Relaxed structures from a DFT study of these cases:
- a 2-atom Mn cluster on Ru(0001)
- a single Mn adatom on Ru(0001)
- a 3-atom Mn cluster on Ru(0001)
- a 4-atom Mn cluster on Ru(0001)
- a 5-atom Mn cluster on Ru(0001)
- a 6-atom Mn cluster on Ru(0001)

They can include metastable forms and reference structures, such as a clean host or a free molecule. Learned potentials proposed many of the starting structures, and made any amorphous part.

A slab (Mn4Ru64, net moment 7.5 μB), relaxed in r2SCAN+rVV10 with the first 32 atoms held:
68
Lattice="10.7864 0 0 5.3932 9.3413 0 0 0 24.9" pbc="T T F"
Ru 0 0 2
Ru 2.697 0 2
Ru 5.393 0 2
Ru 8.09 0 2
Ru 1.348 2.335 2
Ru 4.045 2.335 2
Ru 6.742 2.335 2
Ru 9.438 2.335 2
Ru 2.697 4.671 2
Ru 5.393 4.671 2
Ru 8.09 4.671 2
Ru 10.786 4.671 2
Ru 4.045 7.006 2
Ru 6.742 7.006 2
Ru 9.438 7.006 2
Ru 12.135 7.006 2
Ru 2.697 1.557 4.127
Ru 5.393 1.557 4.127
Ru 8.09 1.557 4.127
Ru 10.786 1.557 4.127
Ru 4.045 3.892 4.127
Ru 6.742 3.892 4.127
Ru 9.438 3.892 4.127
Ru 12.135 3.892 4.127
Ru 5.393 6.228 4.127
Ru 8.09 6.228 4.127
Ru 10.786 6.228 4.127
Ru 13.483 6.228 4.127
Ru 6.742 8.563 4.127
Ru 9.438 8.563 4.127
Ru 12.135 8.563 4.127
Ru 14.831 8.563 4.127
Ru 4.051 2.334 6.246
Ru 6.744 2.334 6.233
Ru 9.431 2.332 6.236
Ru 12.13 2.344 6.229
Ru 5.395 4.67 6.24
Ru 10.782 4.682 6.247
Ru 13.482 4.678 6.241
Ru 6.741 7.006 6.239
Ru 14.821 7.007 6.247
Ru 8.101 9.335 6.225
Ru 16.171 9.337 6.234
Ru 8.094 4.67 6.252
Ru 9.449 7.006 6.254
Ru 12.137 7.007 6.262
Ru 10.786 9.336 6.254
Ru 13.478 9.339 6.261
Ru 2.635 1.52 8.307
Ru 5.451 1.519 8.329
Ru 8.087 1.56 8.313
Ru 10.79 1.557 8.298
Ru 9.496 3.852 8.32
Ru 12.125 3.894 8.305
Ru 10.789 6.221 8.319
Ru 13.487 6.217 8.315
Ru 5.352 6.267 8.349
Ru 6.743 8.631 8.308
Ru 9.431 8.57 8.324
Ru 12.13 8.568 8.308
Ru 14.838 8.564 8.31
Ru 6.749 3.836 8.363
Ru 4.007 3.908 8.357
Ru 8.128 6.254 8.359
Mn 4.009 2.221 10.298
Mn 8.201 4.646 10.346
Mn 6.767 7.148 10.343
Mn 5.393 4.718 10.359

A slab (Mn4Ru64, net moment 1 μB), relaxed in r2SCAN+rVV10 with the first 32 atoms held:
68
Lattice="10.7864 0 0 5.3932 9.3413 0 0 0 24.9" pbc="T T F"
Ru 0 0 2
Ru 2.697 0 2
Ru 5.393 0 2
Ru 8.09 0 2
Ru 1.348 2.335 2
Ru 4.045 2.335 2
Ru 6.742 2.335 2
Ru 9.438 2.335 2
Ru 2.697 4.671 2
Ru 5.393 4.671 2
Ru 8.09 4.671 2
Ru 10.786 4.671 2
Ru 4.045 7.006 2
Ru 6.742 7.006 2
Ru 9.438 7.006 2
Ru 12.135 7.006 2
Ru 2.697 1.557 4.127
Ru 5.393 1.557 4.127
Ru 8.09 1.557 4.127
Ru 10.786 1.557 4.127
Ru 4.045 3.892 4.127
Ru 6.742 3.892 4.127
Ru 9.438 3.892 4.127
Ru 12.135 3.892 4.127
Ru 5.393 6.228 4.127
Ru 8.09 6.228 4.127
Ru 10.786 6.228 4.127
Ru 13.483 6.228 4.127
Ru 6.742 8.563 4.127
Ru 9.438 8.563 4.127
Ru 12.135 8.563 4.127
Ru 14.831 8.563 4.127
Ru 0 0 6.245
Ru 2.704 0.001 6.24
Ru 1.353 2.341 6.239
Ru 4.042 2.334 6.241
Ru 6.745 2.336 6.245
Ru 9.436 2.343 6.236
Ru 5.396 4.673 6.245
Ru 8.097 4.675 6.248
Ru 13.474 4.678 6.24
Ru 6.747 7 6.236
Ru 14.826 7.001 6.238
Ru 10.788 9.33 6.24
Ru 13.476 9.339 6.238
Ru 10.786 4.676 6.261
Ru 9.443 7.003 6.261
Ru 12.13 7.003 6.262
Ru 2.657 1.534 8.328
Ru 5.386 1.499 8.342
Ru 8.15 1.53 8.324
Ru 10.788 1.563 8.302
Ru 3.991 3.915 8.342
Ru 9.434 3.887 8.317
Ru 12.138 3.884 8.313
Ru 8.083 6.227 8.317
Ru 10.787 6.228 8.311
Ru 13.493 6.23 8.316
Ru 5.4 6.293 8.324
Ru 6.748 8.561 8.302
Ru 9.432 8.57 8.313
Ru 12.142 8.57 8.316
Ru 14.824 8.559 8.303
Ru 6.784 3.917 8.365
Mn 6.834 2.206 10.34
Mn 5.326 4.817 10.341
Mn 4.02 2.322 10.361
Mn 5.805 3.353 12.455

A slab (Mn4Ru64, net moment 1 μB), relaxed in r2SCAN+rVV10 with the first 32 atoms held:
68
Lattice="10.7864 0 0 5.3932 9.3413 0 0 0 24.9" pbc="T T F"
Ru 0 0 2
Ru 2.697 0 2
Ru 5.393 0 2
Ru 8.09 0 2
Ru 1.348 2.335 2
Ru 4.045 2.335 2
Ru 6.742 2.335 2
Ru 9.438 2.335 2
Ru 2.697 4.671 2
Ru 5.393 4.671 2
Ru 8.09 4.671 2
Ru 10.786 4.671 2
Ru 4.045 7.006 2
Ru 6.742 7.006 2
Ru 9.438 7.006 2
Ru 12.135 7.006 2
Ru 2.697 1.557 4.127
Ru 5.393 1.557 4.127
Ru 8.09 1.557 4.127
Ru 10.786 1.557 4.127
Ru 4.045 3.892 4.127
Ru 6.742 3.892 4.127
Ru 9.438 3.892 4.127
Ru 12.135 3.892 4.127
Ru 5.393 6.228 4.127
Ru 8.09 6.228 4.127
Ru 10.786 6.228 4.127
Ru 13.483 6.228 4.127
Ru 6.742 8.563 4.127
Ru 9.438 8.563 4.127
Ru 12.135 8.563 4.127
Ru 14.831 8.563 4.127
Ru 0 0 6.245
Ru 4.044 2.332 6.245
Ru 6.742 2.332 6.246
Ru 9.437 2.342 6.238
Ru 12.136 2.342 6.237
Ru 5.394 4.674 6.241
Ru 8.101 4.675 6.241
Ru 13.472 4.675 6.241
Ru 4.042 7 6.24
Ru 6.744 7 6.24
Ru 8.098 9.339 6.236
Ru 10.787 9.334 6.249
Ru 13.475 9.339 6.236
Ru 10.787 4.677 6.262
Ru 9.443 7.004 6.262
Ru 12.13 7.004 6.261
Ru 2.642 1.518 8.323
Ru 8.144 1.518 8.323
Ru 10.787 1.567 8.303
Ru 3.999 3.929 8.341
Ru 6.788 3.929 8.342
Ru 9.436 3.882 8.316
Ru 12.138 3.882 8.316
Ru 8.081 6.23 8.313
Ru 10.787 6.227 8.311
Ru 13.492 6.23 8.313
Ru 5.393 6.271 8.328
Ru 6.747 8.559 8.302
Ru 9.436 8.569 8.317
Ru 12.137 8.569 8.317
Ru 14.826 8.558 8.302
Ru 5.393 1.508 8.367
Mn 3.876 2.32 10.338
Mn 6.906 2.317 10.338
Mn 5.394 4.693 10.364
Mn 5.391 2.63 12.443

A slab (Mn4Ru64), relaxed in RPBE with the first 32 atoms held:
68
Lattice="10.9376 0 0 5.4688 9.4723 0 0 0 25.2491" pbc="T T F"
Ru 0 0 2.028
Ru 2.735 0 2.028
Ru 5.469 0 2.028
Ru 8.203 0 2.028
Ru 1.367 2.368 2.028
Ru 4.102 2.368 2.028
Ru 6.837 2.368 2.028
Ru 9.57 2.368 2.028
Ru 2.735 4.737 2.028
Ru 5.469 4.737 2.028
Ru 8.203 4.737 2.028
Ru 10.937 4.737 2.028
Ru 4.102 7.104 2.028
Ru 6.836 7.104 2.028
Ru 9.57 7.104 2.028
Ru 12.305 7.104 2.028
Ru 2.735 1.579 4.185
Ru 5.469 1.579 4.185
Ru 8.203 1.579 4.185
Ru 10.937 1.579 4.185
Ru 4.102 3.947 4.185
Ru 6.836 3.947 4.185
Ru 9.57 3.947 4.185
Ru 12.305 3.947 4.185
Ru 5.469 6.315 4.185
Ru 8.203 6.315 4.185
Ru 10.937 6.315 4.185
Ru 13.672 6.315 4.185
Ru 6.837 8.683 4.185
Ru 9.57 8.683 4.185
Ru 12.305 8.683 4.185
Ru 15.039 8.683 4.185
Ru 2.742 0 6.331
Ru 8.195 0 6.331
Ru 10.938 0.004 6.32
Ru 1.371 2.364 6.324
Ru 4.113 2.367 6.341
Ru 6.825 2.366 6.341
Ru 9.567 2.364 6.324
Ru 2.737 4.741 6.313
Ru 5.469 4.725 6.337
Ru 8.201 4.741 6.313
Ru 10.938 4.736 6.331
Ru 6.843 7.1 6.322
Ru 9.57 7.113 6.334
Ru 12.305 7.113 6.334
Ru 15.032 7.1 6.322
Ru 10.938 9.471 6.354
Ru 2.732 1.589 8.421
Ru 5.469 1.582 8.432
Ru 8.206 1.589 8.422
Ru 10.938 1.627 8.436
Ru 9.56 3.942 8.415
Ru 12.315 3.942 8.415
Ru 10.938 6.313 8.414
Ru 9.564 8.68 8.429
Ru 12.311 8.68 8.429
Ru 4.042 3.912 8.451
Ru 6.896 3.912 8.451
Ru 5.469 6.313 8.494
Ru 8.261 6.285 8.452
Ru 13.614 6.285 8.452
Ru 6.885 8.707 8.465
Ru 14.99 8.707 8.465
Mn 5.47 4.644 10.429
Mn 5.469 9.462 10.432
Mn 6.914 7.095 10.467
Mn 14.959 7.096 10.467

A slab (Mn4Ru64), relaxed in PBEsol with the first 32 atoms held:
68
Lattice="10.7644 0 0 5.3822 9.3222 0 0 0 24.8492" pbc="T T F"
Ru 0 0 1.996
Ru 2.692 0 1.996
Ru 5.382 0 1.996
Ru 8.073 0 1.996
Ru 1.345 2.33 1.996
Ru 4.037 2.33 1.996
Ru 6.728 2.33 1.996
Ru 9.419 2.33 1.996
Ru 2.692 4.662 1.996
Ru 5.382 4.662 1.996
Ru 8.073 4.662 1.996
Ru 10.764 4.662 1.996
Ru 4.037 6.992 1.996
Ru 6.728 6.992 1.996
Ru 9.419 6.992 1.996
Ru 12.11 6.992 1.996
Ru 2.692 1.554 4.119
Ru 5.382 1.554 4.119
Ru 8.073 1.554 4.119
Ru 10.764 1.554 4.119
Ru 4.037 3.884 4.119
Ru 6.728 3.884 4.119
Ru 9.419 3.884 4.119
Ru 12.11 3.884 4.119
Ru 5.382 6.215 4.119
Ru 8.073 6.215 4.119
Ru 10.764 6.215 4.119
Ru 13.456 6.215 4.119
Ru 6.728 8.546 4.119
Ru 9.419 8.546 4.119
Ru 12.11 8.546 4.119
Ru 14.801 8.546 4.119
Ru 2.7 0.002 6.231
Ru 8.065 0.002 6.231
Ru 10.764 0.003 6.222
Ru 1.347 2.325 6.229
Ru 4.047 2.33 6.242
Ru 6.718 2.33 6.242
Ru 9.417 2.325 6.23
Ru 5.382 4.648 6.234
Ru 2.694 4.664 6.219
Ru 8.071 4.664 6.22
Ru 10.765 4.661 6.233
Ru 6.738 6.99 6.218
Ru 9.419 6.999 6.235
Ru 12.109 6.999 6.235
Ru 14.79 6.99 6.218
Ru 10.764 9.32 6.253
Ru 2.691 1.565 8.297
Ru 5.382 1.555 8.305
Ru 8.074 1.564 8.298
Ru 10.765 1.591 8.318
Ru 3.984 3.854 8.332
Ru 6.781 3.854 8.332
Ru 9.412 3.878 8.291
Ru 12.117 3.878 8.291
Ru 5.382 6.222 8.335
Ru 8.13 6.186 8.331
Ru 10.764 6.214 8.289
Ru 13.399 6.186 8.331
Ru 9.414 8.544 8.301
Ru 12.115 8.543 8.301
Ru 6.78 8.567 8.335
Ru 14.749 8.567 8.335
Mn 5.383 4.641 10.222
Mn 5.382 9.236 10.232
Mn 6.764 6.966 10.255
Mn 14.764 6.966 10.254

A slab (Mn4Ru64, net moment 1.3 μB), relaxed in RPBE with the first 32 atoms held:
68
Lattice="10.9376 0 0 5.4688 9.4723 0 0 0 25.2491" pbc="T T F"
Ru 0 0 2.028
Ru 2.735 0 2.028
Ru 5.469 0 2.028
Ru 8.203 0 2.028
Ru 1.367 2.368 2.028
Ru 4.102 2.368 2.028
Ru 6.837 2.368 2.028
Ru 9.57 2.368 2.028
Ru 2.735 4.737 2.028
Ru 5.469 4.737 2.028
Ru 8.203 4.737 2.028
Ru 10.937 4.737 2.028
Ru 4.102 7.104 2.028
Ru 6.836 7.104 2.028
Ru 9.57 7.104 2.028
Ru 12.305 7.104 2.028
Ru 2.735 1.579 4.185
Ru 5.469 1.579 4.185
Ru 8.203 1.579 4.185
Ru 10.937 1.579 4.185
Ru 4.102 3.947 4.185
Ru 6.836 3.947 4.185
Ru 9.57 3.947 4.185
Ru 12.305 3.947 4.185
Ru 5.469 6.315 4.185
Ru 8.203 6.315 4.185
Ru 10.937 6.315 4.185
Ru 13.672 6.315 4.185
Ru 6.837 8.683 4.185
Ru 9.57 8.683 4.185
Ru 12.305 8.683 4.185
Ru 15.039 8.683 4.185
Ru 0 0 6.331
Ru 2.741 0.002 6.328
Ru 1.372 2.373 6.327
Ru 4.099 2.367 6.326
Ru 6.84 2.367 6.328
Ru 9.568 2.375 6.325
Ru 5.47 4.74 6.328
Ru 8.212 4.742 6.333
Ru 10.937 4.741 6.347
Ru 13.663 4.743 6.329
Ru 6.841 7.099 6.324
Ru 9.575 7.102 6.347
Ru 12.3 7.102 6.349
Ru 15.035 7.1 6.324
Ru 10.939 9.462 6.329
Ru 13.666 9.471 6.325
Ru 2.706 1.563 8.45
Ru 8.26 1.551 8.447
Ru 10.94 1.583 8.413
Ru 9.567 3.942 8.429
Ru 12.307 3.938 8.425
Ru 8.197 6.315 8.429
Ru 10.938 6.315 8.421
Ru 13.68 6.319 8.428
Ru 5.473 6.378 8.447
Ru 6.841 8.683 8.413
Ru 9.564 8.69 8.425
Ru 12.312 8.688 8.428
Ru 15.034 8.68 8.413
Ru 5.461 1.517 8.465
Ru 4.044 3.971 8.465
Ru 6.884 3.974 8.48
Mn 6.89 2.284 10.421
Mn 5.421 4.825 10.419
Mn 4.105 2.369 10.474
Mn 5.883 3.406 12.49

A slab (Mn4Ru64, net moment 1.8 μB), relaxed in PBEsol with the first 32 atoms held:
68
Lattice="10.7644 0 0 5.3822 9.3222 0 0 0 24.8492" pbc="T T F"
Ru 0 0 1.996
Ru 2.692 0 1.996
Ru 5.382 0 1.996
Ru 8.073 0 1.996
Ru 1.345 2.33 1.996
Ru 4.037 2.33 1.996
Ru 6.728 2.33 1.996
Ru 9.419 2.33 1.996
Ru 2.692 4.662 1.996
Ru 5.382 4.662 1.996
Ru 8.073 4.662 1.996
Ru 10.764 4.662 1.996
Ru 4.037 6.992 1.996
Ru 6.728 6.992 1.996
Ru 9.419 6.992 1.996
Ru 12.11 6.992 1.996
Ru 2.692 1.554 4.119
Ru 5.382 1.554 4.119
Ru 8.073 1.554 4.119
Ru 10.764 1.554 4.119
Ru 4.037 3.884 4.119
Ru 6.728 3.884 4.119
Ru 9.419 3.884 4.119
Ru 12.11 3.884 4.119
Ru 5.382 6.215 4.119
Ru 8.073 6.215 4.119
Ru 10.764 6.215 4.119
Ru 13.456 6.215 4.119
Ru 6.728 8.546 4.119
Ru 9.419 8.546 4.119
Ru 12.11 8.546 4.119
Ru 14.801 8.546 4.119
Ru -0.001 0 6.233
Ru 2.696 0.002 6.23
Ru 8.067 0 6.229
Ru 1.35 2.334 6.23
Ru 4.034 2.329 6.223
Ru 6.731 2.329 6.227
Ru 9.415 2.337 6.228
Ru 5.383 4.665 6.225
Ru 8.084 4.667 6.232
Ru 10.764 4.665 6.246
Ru 13.446 4.668 6.229
Ru 4.033 6.987 6.228
Ru 6.732 6.986 6.228
Ru 9.422 6.99 6.246
Ru 12.105 6.99 6.249
Ru 10.766 9.311 6.23
Ru 2.663 1.538 8.325
Ru 5.365 1.488 8.337
Ru 8.133 1.524 8.332
Ru 10.768 1.557 8.288
Ru 3.97 3.904 8.336
Ru 9.417 3.881 8.303
Ru 12.111 3.877 8.299
Ru 8.07 6.215 8.303
Ru 10.765 6.216 8.293
Ru 13.461 6.218 8.302
Ru 5.386 6.281 8.33
Ru 6.731 8.547 8.288
Ru 12.115 8.549 8.303
Ru 14.797 8.543 8.288
Ru 9.413 8.55 8.299
Ru 6.784 3.918 8.355
Mn 6.726 2.293 10.17
Mn 5.345 4.684 10.174
Mn 4.06 2.347 10.273
Mn 5.845 3.373 12.061

A slab (Mn5Ru64, net moment 3.9 μB), relaxed in r2SCAN+rVV10 with the first 32 atoms held:
69
Lattice="10.7864 0 0 5.3932 9.3413 0 0 0 24.9" pbc="T T F"
Ru 0 0 2
Ru 2.697 0 2
Ru 5.393 0 2
Ru 8.09 0 2
Ru 1.348 2.335 2
Ru 4.045 2.335 2
Ru 6.742 2.335 2
Ru 9.438 2.335 2
Ru 2.697 4.671 2
Ru 5.393 4.671 2
Ru 8.09 4.671 2
Ru 10.786 4.671 2
Ru 4.045 7.006 2
Ru 6.742 7.006 2
Ru 9.438 7.006 2
Ru 12.135 7.006 2
Ru 2.697 1.557 4.127
Ru 5.393 1.557 4.127
Ru 8.09 1.557 4.127
Ru 10.786 1.557 4.127
Ru 4.045 3.892 4.127
Ru 6.742 3.892 4.127
Ru 9.438 3.892 4.127
Ru 12.135 3.892 4.127
Ru 5.393 6.228 4.127
Ru 8.09 6.228 4.127
Ru 10.786 6.228 4.127
Ru 13.483 6.228 4.127
Ru 6.742 8.563 4.127
Ru 9.438 8.563 4.127
Ru 12.135 8.563 4.127
Ru 14.831 8.563 4.127
Ru 0.001 0.004 6.235
Ru 2.697 0.01 6.231
Ru 5.402 0.004 6.224
Ru 4.045 2.349 6.25
Ru 6.734 2.331 6.245
Ru 9.436 2.334 6.239
Ru 12.135 2.344 6.246
Ru 5.384 4.669 6.25
Ru 8.095 4.67 6.239
Ru 10.794 4.668 6.246
Ru 6.729 6.996 6.218
Ru 9.444 7 6.234
Ru 13.476 9.333 6.249
Ru 13.481 4.672 6.267
Ru 12.146 7.005 6.254
Ru 14.823 6.999 6.251
Ru 5.331 1.523 8.328
Ru 2.699 1.555 8.309
Ru 4.048 3.89 8.316
Ru 6.696 3.923 8.344
Ru 12.125 3.893 8.316
Ru 5.401 6.236 8.318
Ru 10.784 6.237 8.31
Ru 13.479 6.234 8.319
Ru 8.083 6.292 8.31
Ru 6.802 8.523 8.299
Ru 12.077 8.533 8.335
Ru 9.443 8.568 8.298
Ru 8.073 1.563 8.368
Ru 10.828 1.575 8.356
Ru 9.478 3.909 8.354
Ru 14.843 8.519 8.352
Mn 8.099 4.738 10.328
Mn 5.551 9.252 10.342
Mn 6.597 2.342 10.365
Mn 9.489 2.295 10.413
Mn 13.465 9.216 10.371

A slab (Mn5Ru64, net moment 5 μB), relaxed in r2SCAN+rVV10 with the first 32 atoms held:
69
Lattice="10.7864 0 0 5.3932 9.3413 0 0 0 24.9" pbc="T T F"
Ru 0 0 2
Ru 2.697 0 2
Ru 5.393 0 2
Ru 8.09 0 2
Ru 1.348 2.335 2
Ru 4.045 2.335 2
Ru 6.742 2.335 2
Ru 9.438 2.335 2
Ru 2.697 4.671 2
Ru 5.393 4.671 2
Ru 8.09 4.671 2
Ru 10.786 4.671 2
Ru 4.045 7.006 2
Ru 6.742 7.006 2
Ru 9.438 7.006 2
Ru 12.135 7.006 2
Ru 2.697 1.557 4.127
Ru 5.393 1.557 4.127
Ru 8.09 1.557 4.127
Ru 10.786 1.557 4.127
Ru 4.045 3.892 4.127
Ru 6.742 3.892 4.127
Ru 9.438 3.892 4.127
Ru 12.135 3.892 4.127
Ru 5.393 6.228 4.127
Ru 8.09 6.228 4.127
Ru 10.786 6.228 4.127
Ru 13.483 6.228 4.127
Ru 6.742 8.563 4.127
Ru 9.438 8.563 4.127
Ru 12.135 8.563 4.127
Ru 14.831 8.563 4.127
Ru 2.702 0.01 6.238
Ru 10.789 0.006 6.238
Ru 1.357 2.333 6.245
Ru 9.437 2.33 6.226
Ru 2.703 4.665 6.245
Ru 5.388 4.661 6.238
Ru 8.085 4.673 6.243
Ru 10.784 4.672 6.248
Ru 6.745 7.004 6.232
Ru 9.434 7.009 6.243
Ru 12.139 7.01 6.225
Ru 14.827 7.001 6.238
Ru 5.396 0.011 6.254
Ru 8.081 0.005 6.258
Ru 4.045 2.335 6.266
Ru 6.733 2.328 6.254
Ru 2.682 1.554 8.318
Ru 5.397 1.555 8.322
Ru 8.087 1.608 8.337
Ru 10.779 1.628 8.329
Ru 4.04 3.907 8.318
Ru 6.748 3.892 8.311
Ru 9.423 3.883 8.308
Ru 12.135 3.892 8.304
Ru 5.403 6.173 8.337
Ru 8.114 6.214 8.33
Ru 10.787 6.245 8.308
Ru 13.418 6.199 8.329
Ru 12.09 8.54 8.337
Ru 6.794 8.582 8.337
Ru 9.441 8.557 8.311
Ru 14.833 8.562 8.344
Mn 0.11 0.156 10.35
Mn 3.965 6.833 10.35
Mn 6.726 7.016 10.406
Mn 13.511 9.325 10.413
Mn 15.461 8.201 12.372

A slab (Mn5Ru64, net moment 3.5 μB), relaxed in RPBE with the first 32 atoms held:
69
Lattice="10.9376 0 0 5.4688 9.4723 0 0 0 25.2491" pbc="T T F"
Ru 0 0 2.028
Ru 2.735 0 2.028
Ru 5.469 0 2.028
Ru 8.203 0 2.028
Ru 1.367 2.368 2.028
Ru 4.102 2.368 2.028
Ru 6.837 2.368 2.028
Ru 9.57 2.368 2.028
Ru 2.735 4.737 2.028
Ru 5.469 4.737 2.028
Ru 8.203 4.737 2.028
Ru 10.937 4.737 2.028
Ru 4.102 7.104 2.028
Ru 6.836 7.104 2.028
Ru 9.57 7.104 2.028
Ru 12.305 7.104 2.028
Ru 2.735 1.579 4.185
Ru 5.469 1.579 4.185
Ru 8.203 1.579 4.185
Ru 10.937 1.579 4.185
Ru 4.102 3.947 4.185
Ru 6.836 3.947 4.185
Ru 9.57 3.947 4.185
Ru 12.305 3.947 4.185
Ru 5.469 6.315 4.185
Ru 8.203 6.315 4.185
Ru 10.937 6.315 4.185
Ru 13.672 6.315 4.185
Ru 6.837 8.683 4.185
Ru 9.57 8.683 4.185
Ru 12.305 8.683 4.185
Ru 15.039 8.683 4.185
Ru 0.001 0 6.322
Ru 2.734 0.009 6.322
Ru 5.476 0.002 6.316
Ru 4.102 2.379 6.339
Ru 6.826 2.365 6.326
Ru 9.571 2.369 6.318
Ru 12.308 2.377 6.332
Ru 5.459 4.735 6.335
Ru 8.208 4.737 6.323
Ru 10.946 4.735 6.331
Ru 6.825 7.095 6.31
Ru 9.575 7.099 6.324
Ru 12.316 7.103 6.34
Ru 15.032 7.099 6.338
Ru 13.666 9.463 6.33
Ru 13.67 4.737 6.354
Ru 5.408 1.548 8.449
Ru 2.738 1.577 8.423
Ru 4.103 3.948 8.428
Ru 12.296 3.949 8.427
Ru 5.474 6.324 8.429
Ru 10.937 6.326 8.423
Ru 13.67 6.319 8.43
Ru 8.196 6.367 8.436
Ru 6.894 8.643 8.426
Ru 9.572 8.686 8.412
Ru 8.186 1.586 8.481
Ru 10.983 1.599 8.472
Ru 6.786 3.976 8.461
Ru 9.615 3.96 8.474
Ru 15.042 8.638 8.479
Ru 12.253 8.653 8.456
Mn 8.212 4.718 10.437
Mn 5.582 9.437 10.442
Mn 9.601 2.309 10.5
Mn 6.735 2.376 10.468
Mn 13.652 9.436 10.476

A slab (Mn5Ru64, net moment 3.4 μB), relaxed in PBEsol with the first 32 atoms held:
69
Lattice="10.7644 0 0 5.3822 9.3222 0 0 0 24.8492" pbc="T T F"
Ru 0 0 1.996
Ru 2.692 0 1.996
Ru 5.382 0 1.996
Ru 8.073 0 1.996
Ru 1.345 2.33 1.996
Ru 4.037 2.33 1.996
Ru 6.728 2.33 1.996
Ru 9.419 2.33 1.996
Ru 2.692 4.662 1.996
Ru 5.382 4.662 1.996
Ru 8.073 4.662 1.996
Ru 10.764 4.662 1.996
Ru 4.037 6.992 1.996
Ru 6.728 6.992 1.996
Ru 9.419 6.992 1.996
Ru 12.11 6.992 1.996
Ru 2.692 1.554 4.119
Ru 5.382 1.554 4.119
Ru 8.073 1.554 4.119
Ru 10.764 1.554 4.119
Ru 4.037 3.884 4.119
Ru 6.728 3.884 4.119
Ru 9.419 3.884 4.119
Ru 12.11 3.884 4.119
Ru 5.382 6.215 4.119
Ru 8.073 6.215 4.119
Ru 10.764 6.215 4.119
Ru 13.456 6.215 4.119
Ru 6.728 8.546 4.119
Ru 9.419 8.546 4.119
Ru 12.11 8.546 4.119
Ru 14.801 8.546 4.119
Ru 2.69 0.007 6.227
Ru 5.388 0.001 6.222
Ru 1.351 2.338 6.231
Ru 4.038 2.339 6.242
Ru 6.715 2.33 6.223
Ru 9.423 2.333 6.214
Ru 5.372 4.662 6.234
Ru 8.077 4.661 6.226
Ru 10.773 4.662 6.231
Ru 6.719 6.983 6.22
Ru 9.422 6.986 6.23
Ru 12.12 6.991 6.241
Ru 14.794 6.987 6.238
Ru 5.382 9.32 6.228
Ru 13.45 9.311 6.227
Ru 13.453 4.661 6.252
Ru 5.325 1.524 8.329
Ru 2.694 1.554 8.299
Ru 8.061 1.566 8.334
Ru 10.812 1.575 8.341
Ru 4.038 3.888 8.301
Ru 6.676 3.911 8.33
Ru 9.465 3.895 8.349
Ru 12.102 3.887 8.3
Ru 5.384 6.224 8.305
Ru 10.767 6.226 8.299
Ru 13.455 6.216 8.302
Ru 8.067 6.256 8.318
Ru 6.785 8.507 8.31
Ru 9.417 8.544 8.291
Ru 12.063 8.52 8.334
Ru 14.792 8.502 8.358
Mn 8.076 4.564 10.232
Mn 5.435 9.307 10.229
Mn 8.041 0.05 10.273
Mn 9.418 2.244 10.288
Mn 6.682 2.332 10.26

A slab (Mn5Ru64, net moment 5.1 μB), relaxed in RPBE with the first 32 atoms held:
69
Lattice="10.9376 0 0 5.4688 9.4723 0 0 0 25.2491" pbc="T T F"
Ru 0 0 2.028
Ru 2.735 0 2.028
Ru 5.469 0 2.028
Ru 8.203 0 2.028
Ru 1.367 2.368 2.028
Ru 4.102 2.368 2.028
Ru 6.837 2.368 2.028
Ru 9.57 2.368 2.028
Ru 2.735 4.737 2.028
Ru 5.469 4.737 2.028
Ru 8.203 4.737 2.028
Ru 10.937 4.737 2.028
Ru 4.102 7.104 2.028
Ru 6.836 7.104 2.028
Ru 9.57 7.104 2.028
Ru 12.305 7.104 2.028
Ru 2.735 1.579 4.185
Ru 5.469 1.579 4.185
Ru 8.203 1.579 4.185
Ru 10.937 1.579 4.185
Ru 4.102 3.947 4.185
Ru 6.836 3.947 4.185
Ru 9.57 3.947 4.185
Ru 12.305 3.947 4.185
Ru 5.469 6.315 4.185
Ru 8.203 6.315 4.185
Ru 10.937 6.315 4.185
Ru 13.672 6.315 4.185
Ru 6.837 8.683 4.185
Ru 9.57 8.683 4.185
Ru 12.305 8.683 4.185
Ru 15.039 8.683 4.185
Ru 2.741 0.01 6.325
Ru 5.472 0.011 6.339
Ru 8.192 0.007 6.337
Ru 10.942 0.009 6.318
Ru 1.374 2.365 6.333
Ru 6.829 2.36 6.339
Ru 9.57 2.362 6.318
Ru 2.741 4.732 6.333
Ru 5.463 4.726 6.324
Ru 8.199 4.739 6.33
Ru 10.936 4.738 6.335
Ru 6.84 7.102 6.321
Ru 9.566 7.107 6.33
Ru 12.31 7.107 6.318
Ru 15.033 7.096 6.318
Ru 4.101 2.369 6.353
Ru 2.725 1.577 8.429
Ru 5.472 1.577 8.432
Ru 6.843 3.946 8.422
Ru 9.558 3.938 8.42
Ru 12.303 3.948 8.415
Ru 4.098 3.956 8.429
Ru 10.939 6.33 8.42
Ru 9.574 8.678 8.422
Ru 8.198 1.621 8.455
Ru 10.935 1.648 8.458
Ru 5.478 6.258 8.458
Ru 8.22 6.306 8.451
Ru 13.611 6.282 8.458
Ru 6.89 8.704 8.458
Ru 12.266 8.666 8.455
Ru 15.036 8.685 8.454
Mn 0.051 0.076 10.428
Mn 4.061 7.022 10.428
Mn 6.775 7.14 10.514
Mn 13.733 9.437 10.517
Mn 15.634 8.339 12.428
